Relaxed point defects in MgZn4Te5 (P3m1)

Each is one defect in a periodic cell, named by the atoms that it adds and removes. Nearby atoms may have rearranged, and its site needn't be the most stable one. Unless it was free, the lattice is the bulk crystal's, which may come from another functional.

One interstitial Co atom (CoMg8Te40Zn32, net moment 1 μB), relaxed in r2SCAN+rVV10 with the lattice free:
81
Lattice="-4.3148 -7.4928 -0.0189 -8.6464 0.0097 -0.0189 -0.0778 -0.0449 -35.9222" pbc="T T T"
Te -8.66 -7.51 -33.154
Te -6.549 -3.786 -33.212
Te -8.711 -0.041 -33.212
Te -2.57 -3.994 -33.144
Zn -8.856 -4.864 -32.521
Zn -2.152 -1.51 -32.502
Zn -6.564 -1.298 -32.328
Co -4.656 -5.198 -32.127
Zn -6.525 -6.277 -31.229
Te -8.597 -5.009 -29.736
Te -6.513 -1.268 -29.662
Te -2.148 -1.213 -29.717
Te -4.226 -4.95 -29.586
Mg -12.939 -7.451 -28.555
Mg -8.677 -7.52 -28.572
Mg -6.434 -3.752 -28.536
Mg -10.722 -3.699 -28.533
Te -12.929 -7.478 -25.768
Te -8.607 -7.48 -25.78
Te -10.755 -3.718 -25.758
Te -6.452 -3.73 -25.749
Zn -8.604 -4.987 -24.86
Zn -4.288 -4.986 -24.875
Zn -6.454 -1.234 -24.854
Zn -2.132 -1.23 -24.841
Te -8.618 -4.989 -22.228
Te -4.292 -4.988 -22.234
Te -6.461 -1.239 -22.22
Te -2.141 -1.241 -22.209
Zn -12.939 -7.475 -21.369
Zn -10.782 -3.733 -21.358
Zn -6.455 -3.74 -21.35
Zn -8.618 -7.486 -21.35
Te -12.941 -7.48 -18.732
Te -8.619 -7.486 -18.715
Te -10.784 -3.734 -18.721
Te -6.46 -3.74 -18.713
Zn -8.624 -4.987 -17.837
Zn -4.301 -4.993 -17.828
Zn -6.469 -1.243 -17.828
Zn -2.143 -1.247 -17.818
Te -8.633 -4.993 -15.2
Te -4.31 -4.998 -15.191
Te -2.152 -1.252 -15.182
Te -6.476 -1.247 -15.191
Zn -12.953 -7.488 -14.333
Zn -8.63 -7.493 -14.326
Zn -10.796 -3.742 -14.324
Zn -6.473 -3.746 -14.314
Te -12.955 -7.489 -11.696
Te -8.632 -7.494 -11.689
Te -10.8 -3.744 -11.687
Te -6.475 -3.747 -11.677
Zn -8.639 -4.997 -10.807
Zn -4.317 -5.002 -10.792
Zn -2.158 -1.256 -10.788
Zn -6.48 -1.25 -10.794
Te -8.649 -5.001 -8.17
Te -4.327 -5.009 -8.155
Te -6.487 -1.253 -8.157
Te -2.167 -1.262 -8.151
Zn -10.812 -3.751 -7.293
Zn -6.491 -3.753 -7.281
Zn -8.653 -0.008 -7.281
Zn -4.325 -0.005 -7.271
Te -10.818 -3.754 -4.657
Te -6.498 -3.751 -4.645
Te -8.655 -0.014 -4.645
Te -4.321 -0.003 -4.633
Zn -8.661 -5.001 -3.765
Zn -4.339 -5.015 -3.782
Zn -6.484 -1.252 -3.769
Zn -2.173 -1.272 -3.746
Te -4.371 -5.034 -1.16
Te -8.685 -4.986 -1.128
Te -2.172 -1.301 -1.109
Te -6.46 -1.238 -1.137
Mg -6.506 -3.741 -0.071
Mg -8.651 -0.027 -0.071
Mg -8.613 -7.483 -0.047
Mg -2.236 -3.801 -0.006
